Relaxed crystal structures

ScCrAl (Imma), relaxed in PBE:
{"group": "Imma", "cell": {"a": 5.383, "b": 5.153, "c": 7.492}, "sites": [["Sc", "4e", 0, 0.25, 0.6329], ["Cr", "4a", 0, 0, 0], ["Al", "4c", 0.25, 0.25, 0.25]]}
